Relaxed structures from a DFT study of interstitial H near the interface of Al2O3 on GaN(0001)

They can include metastable forms and reference structures, such as a clean host or a free molecule. Learned potentials proposed many of the starting structures, and made any amorphous part.

A periodic cell (Al104Ga150H9N150O158, charge -1), relaxed in HSE06:
571
Lattice="11.037 11.47 0 -11.92 11.47 0 -0.3313 -0.3754 23.6772" pbc="T T T"
N -3.623 5.497 0.045
N 0.798 10.093 0.038
N 0.343 21.55 0.044
N 2.525 3.991 0.09
N -0.526 4.786 0.096
N -4.514 8.553 0.15
N -3.179 13.92 0.121
N 8.296 13.923 0.12
N 2.084 15.475 0.071
N -0.966 16.248 0.132
N -4.057 16.961 0.053
N 0.33 1.682 0.2
N 4.748 6.261 0.157
N 1.685 7.059 0.247
N 6.955 8.55 0.16
N -7.577 9.359 0.187
N 3.9 9.365 0.181
N -5.384 11.638 0.234
N 6.094 11.641 0.242
N -0.105 13.158 0.197
N 4.303 17.735 0.181
N -1.428 7.831 0.271
N -2.321 10.888 0.273
N 9.144 10.882 0.296
N 1.237 18.531 0.264
N -1.884 19.296 0.308
Ga -8.939 10.619 0.742
Ga 2.544 10.627 0.741
Ga -6.768 12.947 0.674
Ga 4.714 12.953 0.673
Ga -9.768 13.655 0.71
Ga 1.718 13.666 0.697
Ga -4.569 15.202 0.677
Ga 6.911 15.207 0.674
Ga -7.613 15.94 0.748
Ga -1.005 3.016 0.762
Ga 1.216 5.239 0.787
Ga -1.897 6.002 0.783
Ga -4.923 6.75 0.772
Ga 3.482 7.57 0.807
Ga 0.344 8.357 0.821
Ga -5.812 9.823 0.822
Ga 5.661 9.827 0.827
Ga -0.511 11.336 0.794
Ga -3.621 12.192 0.847
Ga -1.445 14.475 0.775
Ga 3.867 15.937 0.753
Ga 0.784 16.709 0.8
Ga -2.345 17.467 0.81
Ga -5.371 18.215 0.77
Ga 3.036 19.042 0.823
Ga -0.107 19.824 0.842
Ga -0.963 22.803 0.801
Ga -2.787 9.078 0.868
Ga 8.675 9.079 0.895
Ga 7.855 12.202 0.86
N 2.107 2.202 2.68
N -0.979 2.977 2.721
N 4.302 4.493 2.713
N 1.223 5.265 2.736
N -1.866 6.017 2.742
N -4.949 6.79 2.733
N 6.525 6.788 2.734
N 3.436 7.565 2.75
N -8.943 10.624 2.71
N 2.541 10.626 2.709
N -0.525 11.378 2.737
N 10.948 11.377 2.747
N -6.741 12.914 2.667
N 4.742 12.915 2.669
N 1.671 13.676 2.672
N -1.42 14.445 2.725
N -4.53 15.2 2.677
N 6.953 15.201 2.679
N 3.864 15.963 2.717
N 0.785 16.736 2.745
N 0.353 8.333 2.76
N -2.754 9.092 2.795
N 8.717 9.093 2.819
N -5.833 9.857 2.76
N 5.644 9.857 2.766
N -3.635 12.162 2.775
N 7.843 12.165 2.788
N -2.311 17.486 2.761
N 2.993 19.036 2.761
N -0.093 19.803 2.777
Ga -8.494 12.408 3.346
Ga 2.99 12.409 3.342
Ga -6.287 14.688 3.333
Ga 5.198 14.689 3.335
Ga 0.347 1.702 3.364
Ga 2.543 3.979 3.359
Ga -0.539 4.753 3.384
Ga -3.636 5.502 3.356
Ga 4.757 6.274 3.359
Ga 1.67 7.045 3.386
Ga -1.42 7.803 3.381
Ga -4.521 8.571 3.397
Ga 6.949 8.57 3.411
Ga -7.613 9.361 3.372
Ga 3.866 9.358 3.372
Ga 0.795 10.113 3.395
Ga -2.3 10.883 3.389
Ga 9.174 10.887 3.407
Ga -5.416 11.658 3.364
Ga 6.063 11.658 3.373
Ga -0.087 13.17 3.355
Ga -3.198 13.956 3.365
Ga 8.284 13.959 3.376
Ga 2.107 15.45 3.361
Ga -0.979 16.222 3.387
Ga -4.086 16.97 3.362
Ga 4.321 17.747 3.358
Ga 1.229 18.517 3.396
Ga -1.867 19.275 3.395
Ga 0.349 21.586 3.407
N 0.343 1.698 5.325
N 2.534 3.987 5.32
N -0.539 4.751 5.341
N -3.629 5.52 5.311
N 4.754 6.291 5.315
N 1.662 7.045 5.337
N -1.417 7.809 5.333
N -4.512 8.592 5.339
N -7.617 9.364 5.323
N 3.865 9.358 5.325
N 0.785 10.109 5.34
N -2.295 10.884 5.335
N -5.407 11.658 5.314
N 6.074 11.655 5.324
N -8.503 12.413 5.307
N 2.983 12.411 5.304
N -0.094 13.17 5.313
N -3.185 13.947 5.32
N 8.297 13.943 5.337
N -6.285 14.699 5.296
N 5.202 14.699 5.298
N 2.099 15.46 5.321
N -0.978 16.226 5.339
N -4.077 16.991 5.314
N 4.317 17.766 5.313
N 1.221 18.518 5.344
N -1.861 19.283 5.346
N 6.96 8.591 5.356
N 9.18 10.887 5.357
N 0.338 21.582 5.352
Ga 4.305 4.502 5.934
Ga -4.946 6.801 5.947
Ga -3.632 12.157 5.949
Ga -6.741 12.923 5.949
Ga -4.521 15.211 5.95
Ga 3.876 15.976 5.928
Ga -0.092 -0.076 6.003
Ga 2.098 2.21 5.985
Ga -0.971 2.969 5.99
Ga -4.073 3.744 5.958
Ga 1.221 5.265 5.991
Ga -1.868 6.027 5.968
Ga 6.523 6.797 5.956
Ga -8.047 7.573 5.952
Ga 3.428 7.569 5.954
Ga 0.342 8.324 5.982
Ga -2.733 9.095 5.966
Ga 8.74 9.096 5.979
Ga -5.845 9.873 5.951
Ga 5.629 9.875 5.969
Ga -8.938 10.637 5.978
Ga 2.544 10.632 5.973
Ga -0.53 11.39 5.98
Ga 7.841 12.157 5.976
Ga 4.745 12.923 5.954
Ga 1.663 13.677 5.97
Ga -1.416 14.44 5.969
Ga 0.782 16.736 5.987
Ga -2.314 17.498 5.964
Ga -0.099 19.796 5.99
N 2.087 2.216 7.949
N -4.066 3.749 7.911
N 4.299 4.515 7.881
N -1.871 6.026 7.918
N -4.934 6.824 7.891
N 6.533 6.817 7.901
N -8.052 7.586 7.901
N 3.422 7.578 7.903
N 0.343 8.322 7.934
N -2.715 9.1 7.913
N 8.759 9.098 7.929
N -5.847 9.887 7.895
N 5.625 9.892 7.92
N -8.952 10.644 7.927
N 2.536 10.636 7.921
N -0.517 11.387 7.932
N 7.84 12.147 7.934
N -3.625 12.152 7.898
N -6.754 12.928 7.896
N 4.734 12.931 7.902
N 1.658 13.682 7.929
N -1.408 14.437 7.925
N -4.517 15.216 7.899
N 3.876 15.994 7.873
N -2.318 17.498 7.913
N -0.096 19.791 7.943
N -0.079 -0.084 7.961
N -0.961 2.96 7.954
N 1.211 5.271 7.959
N 0.775 16.741 7.956
Ga -6.704 6.317 8.49
Ga 4.758 6.302 8.499
Ga -4.499 8.626 8.512
Ga 6.972 8.622 8.518
Ga -7.616 9.381 8.535
Ga -5.405 11.68 8.532
Ga -3.187 13.934 8.532
Ga -6.295 14.711 8.509
Ga 5.192 14.713 8.513
Ga 2.133 15.463 8.537
Ga -2.742 2.463 8.552
Ga 2.553 3.996 8.572
Ga -0.572 4.759 8.597
Ga -3.635 5.541 8.566
Ga 1.67 7.064 8.58
Ga -1.417 7.797 8.583
Ga 3.857 9.363 8.551
Ga -10.692 10.093 8.618
Ga 0.788 10.094 8.601
Ga -2.286 10.889 8.561
Ga 9.189 10.886 8.587
Ga 6.057 11.682 8.583
Ga -8.509 12.418 8.595
Ga 2.982 12.409 8.578
Ga -0.099 13.156 8.602
Ga -1.017 16.229 8.572
Ga -4.081 17.001 8.556
Ga 1.237 18.536 8.576
Ga -1.858 19.264 8.583
Ga 0.347 1.68 8.654
N -6.685 6.348 10.411
N 4.774 6.318 10.423
N -4.484 8.687 10.442
N 6.983 8.671 10.449
N -6.3 14.73 10.436
N 5.187 14.737 10.443
N -2.738 2.466 10.489
N 2.573 4.01 10.538
N -3.666 5.549 10.527
N 1.689 7.056 10.549
N -1.416 7.767 10.531
N -7.626 9.407 10.472
N 3.845 9.37 10.494
N -2.258 10.905 10.503
N 9.21 10.891 10.534
N -5.416 11.729 10.466
N 6.017 11.733 10.547
N 2.955 12.409 10.533
N -3.182 13.944 10.466
N 2.168 15.468 10.497
N -1.042 16.232 10.544
N -4.106 17.003 10.516
N -1.852 19.23 10.533
N -0.601 4.758 10.567
N -10.678 10.027 10.58
N 0.8 10.048 10.558
N -8.536 12.427 10.554
N -0.104 13.141 10.584
N 1.265 18.511 10.561
N 0.344 1.645 10.661
Ga -5.84 9.946 11.047
Ga 0.783 16.698 11.003
Ga -4.085 3.736 11.053
Ga 4.363 4.558 11.088
Ga 1.208 5.269 11.079
Ga -4.956 6.898 11.095
Ga 6.51 6.868 11.058
Ga -7.978 7.618 11.077
Ga 3.475 7.578 11.11
Ga -2.697 9.131 11.092
Ga 8.768 9.11 11.092
Ga 5.622 9.916 11.076
Ga -6.756 12.977 11.14
Ga -1.45 14.422 11.133
Ga -4.538 15.193 11.059
Ga 3.944 16.057 11.07
Ga -1.004 2.949 11.17
Ga 0.332 8.266 11.243
Ga -8.946 10.635 11.216
Ga 2.535 10.624 11.204
Ga -3.634 12.157 11.155
Ga 7.833 12.153 11.177
Ga 4.669 13.029 11.207
Ga 1.671 13.701 11.159
Ga -0.104 19.712 11.249
Ga 2.111 2.251 11.258
Ga -1.941 6.035 11.289
Ga -11.993 11.271 11.311
Ga -0.507 11.317 11.251
Ga -2.386 17.498 11.271
H -3.588 12.121 12.695
H 7.877 12.104 12.715
O 6.588 7.345 12.825
O -4.849 7.461 12.846
O 0.652 16.48 12.831
O 1.022 5.224 12.904
O 3.852 7.42 12.914
O -7.552 7.582 12.869
O -2.361 9.03 12.923
O 5.321 9.902 12.893
O -6.126 10.083 12.857
O -7.01 13.23 12.949
O -4.612 14.825 12.877
O 6.867 14.847 12.876
O -7.196 16.151 12.944
O 4.378 16.335 12.901
O -2.854 20.407 12.914
O 4.222 13.578 12.969
O 1.392 13.887 12.995
O 1.837 2.606 13.097
O -1.092 3.062 13.095
O -2.44 6.149 13.135
O 0.227 8 13.127
O -8.936 10.865 13.097
O -0.221 10.862 13.053
O 2.593 10.871 13.083
O -1.519 14.49 13.069
O -2.878 17.592 13.133
O -0.224 19.3 13.143
O -0.691 22.146 13.098
Al -3.274 7.727 13.687
Al -3.785 19.121 13.663
Al 0.468 3.755 13.84
Al 5.283 8.282 13.814
Al -6.152 8.484 13.806
Al -6.338 14.687 13.758
Al 5.183 14.867 13.76
Al 0.108 15.015 13.774
Al -2.76 2.908 13.895
Al -7.292 11.039 13.896
Al -3.19 14.385 13.878
Al 3.635 17.619 13.894
Al 0.409 17.84 13.924
Al 3.995 5.981 13.967
Al -0.82 9.366 14.001
Al 4.166 10.769 13.96
Al 0.809 6.584 14.132
Al -1.358 20.642 14.069
Al -10.353 11.079 14.335
Al 1.159 11.322 14.282
Al 2.546 13.916 14.381
Al -9.204 13.893 14.648
O 8.209 12.792 14.731
O 2.021 17.696 14.706
O 6.95 8.585 14.847
O -3.264 12.825 14.76
O -0.314 5.224 14.886
Al -2.173 5.737 14.939
O 2.449 6.051 14.857
O -4.496 8.678 14.864
O -7.204 9.523 14.941
O 5.072 11.908 14.949
O -0.711 16.746 14.854
Al -2.559 17.207 14.914
O 5.12 6.79 15.035
O 4.22 9.326 14.997
O -7.817 14.979 15.04
O 3.729 15.159 14.989
O -6.398 6.949 15.066
O -1.974 7.597 15.121
O -6.378 11.974 15.074
O -0.041 12.416 15.117
O -2.303 19.088 15.101
O 0.401 0.737 15.176
O -2.532 4.016 15.198
O 0.73 9.855 15.204
O 9.413 10.211 15.187
O -1.982 10.306 15.215
O -8.896 12.224 15.24
O 2.6 12.294 15.192
O 6.215 14.43 15.221
O -5.269 14.456 15.243
O -2.945 15.501 15.174
O 0.238 21.02 15.235
O 1.034 14.675 15.291
O 1.24 3.147 15.444
Al 9.678 11.927 15.353
Al -1.753 12.047 15.379
H 0.595 7.521 15.519
Al 6.562 12.62 15.554
Al -4.879 12.661 15.623
O -4.004 5.922 15.712
O -4.361 17.418 15.704
Al 7.933 9.621 15.918
Al -3.454 9.656 15.939
Al 6.483 7.297 16.132
Al -4.961 7.364 16.125
Al -4.035 4.2 16.324
Al -4.445 15.698 16.294
Al 2.063 18.016 16.443
O 7.239 11.082 16.519
Al -7.416 12.318 16.531
Al 4.036 12.3 16.465
Al 2.319 6.355 16.597
Al -7.363 9.209 16.623
O -4.178 11.109 16.563
Al 0.252 13.564 16.592
Al -0.526 16.671 16.645
Al 0.552 1.873 16.667
Al -0.22 4.902 16.658
Al 0.943 9.019 16.726
Al 4.002 9.082 16.692
Al 3.883 15.446 16.726
O -8.804 8.243 16.808
O -1.552 13.033 16.827
Al -7.538 15.393 16.762
O 0.345 18.188 16.78
O -1.203 1.304 16.869
O 2.53 8.104 16.892
Al 0.502 20.359 16.868
O -1.765 5.776 16.956
Al -1.905 7.555 17.038
O -2.14 17.326 16.994
Al -2.357 19.093 17.015
O -3.514 8.31 17.11
O 7.927 8.282 17.09
O -5.742 12.918 17.244
O 5.682 12.866 17.163
O -8.1 13.812 17.337
O 3.384 13.846 17.269
O 0.825 6.014 17.365
O 5.294 8.002 17.354
O -6.132 8.095 17.356
O -0.712 8.827 17.388
O 3.949 10.725 17.42
O -5.964 15.966 17.4
O 5.457 15.961 17.391
O 2.755 16.707 17.394
O -1.204 20.355 17.448
O 3.325 5.18 17.476
O -7.476 10.764 17.488
O -0.276 15.161 17.485
O -0.193 3.395 17.562
O -2.992 3.773 17.795
O -3.387 15.312 17.773
Al -1.892 2.423 18.036
Al 6.7 11.821 18.046
Al -2.403 13.917 18.041
Al -4.764 11.81 18.085
O -10.448 12.794 18.113
O 1.087 12.918 18.102
O 1.526 9.842 18.403
O -9.96 9.766 18.458
Al -2.422 5.312 18.718
Al -2.848 16.837 18.716
O -3.413 12.632 18.767
O 8.031 12.629 18.763
Al 2.853 13.79 18.95
O -1.788 7.133 18.979
Al -1.147 9.341 19.047
Al -8.601 13.777 19.027
O -2.251 18.687 19.05
Al -6.411 7.684 19.055
Al 5.051 7.662 19.079
Al 1.113 11.45 19.13
Al -1.67 20.745 19.134
O 5.891 10.785 19.221
O -0.615 11.058 19.234
Al -10.405 11.379 19.183
Al -6.023 16.104 19.224
Al 5.439 16.094 19.206
Al 4.079 10.648 19.327
O -5.544 10.761 19.26
O -1.09 22.446 19.35
Al 0.286 3.398 19.421
O 2.11 3.636 19.352
Al 2.919 5.293 19.379
O -6.84 6.012 19.403
O 3.735 8.821 19.403
O -2.75 10.103 19.371
O 8.661 10.099 19.383
Al -7.371 10.636 19.374
Al -0.108 14.961 19.354
O 1.719 15.156 19.384
Al 2.48 16.806 19.374
O 1.198 18.105 19.44
O -0.805 4.877 19.537
O 4.658 6 19.49
O -7.737 8.804 19.459
O -1.35 13.7 19.469
O -1.209 16.435 19.463
O -0.941 2.13 19.561
O 1.732 6.651 19.59
Al 1.923 8.458 19.614
O -8.535 12.04 19.606
O 2.948 12.067 19.567
O -3.959 5.181 19.719
Al -0.164 6.619 19.749
Al 9.39 11.929 19.693
Al -2.029 11.984 19.682
O -7.102 14.732 19.701
O 4.365 14.729 19.684
O -4.373 16.66 19.725
Al 1.488 19.905 19.664
Al -4.325 9.648 19.85
O -4.985 8.076 19.944
O 6.475 8.097 19.949
Al 7.084 9.69 19.878
Al -0.664 18.136 19.859
O 0.096 8.489 20.027
O -0.348 19.954 20.121
O -10.335 11.147 21.135
O 1.122 11.203 21.108
O 0.537 3.571 21.336
O 3.061 5.073 21.315
O -7.493 10.61 21.337
O 3.966 10.628 21.31
O 0.095 15.094 21.307
O 2.598 16.624 21.309
O 2.021 8.69 21.449
O -2.575 12.103 21.411
O 8.845 12.074 21.429
O -5.186 13.546 21.365
O 6.279 13.552 21.369
O -0.671 6.322 21.534
O -9.446 8.622 21.484
O -8.518 13.724 21.544
O 5.352 16.239 21.543
O -2.533 3.846 21.598
O -4.206 9.736 21.623
O 7.21 9.754 21.648
O 2.959 13.746 21.554
Al -6.677 14.404 21.573
Al 4.789 14.405 21.557
O -2.957 15.313 21.597
O -6.102 16.228 21.551
O -1.158 17.774 21.587
Al -3.883 5.12 21.653
O -3.447 6.91 21.728
O 4.809 7.644 21.75
Al -8.764 11.899 21.671
Al 2.707 11.921 21.662
Al -4.315 16.592 21.664
O -3.919 18.385 21.743
O -6.642 7.633 21.757
O -1.42 9.267 21.75
Al 0.476 9.608 21.756
Al 1.796 15.114 21.847
O -1.917 20.717 21.767
Al 0.021 21.041 21.77
Al 2.232 3.608 21.879
Al -0.873 4.521 21.858
Al -4.838 8.057 21.887
Al 6.611 8.064 21.895
Al -3.572 13.595 21.913
Al 7.897 13.594 21.905
Al -1.312 15.973 21.924
Al 4.476 5.884 21.958
Al -7.817 8.988 22.003
Al 3.645 9.012 21.997
Al 4.034 17.363 21.998
Al -1.826 7.518 22.113
Al -2.694 10.469 22.129
Al 8.74 10.46 22.154
Al -2.313 18.987 22.161
H -0.02 1.29 22.858
H 1.341 6.708 22.905
H -5.683 11.235 22.892
H 5.802 11.237 22.901
H -0.459 12.764 22.855
H 0.905 18.188 22.924
N 2.647 11.98 23.649
N -8.835 11.973 23.655
N -6.665 14.328 23.659
N 4.813 14.335 23.662
